Relaxed crystal structures

Mg2Sn2As3P (C2), relaxed in r2SCAN+rVV10:
{"group": "C2", "cell": {"a": 13.186, "b": 6.044, "c": 6.004, "beta": 116.86}, "sites": [["Mg", "4c", 0.121, 0, 0.8629], ["Sn", "4c", 0.1242, 0.5105, 0.3777], ["As", "2a", 0, 0.2578, 0], ["As", "4c", 0.2502, 0.2579, 0.7533], ["P", "2b", 0, 0.7493, 0.5]]}
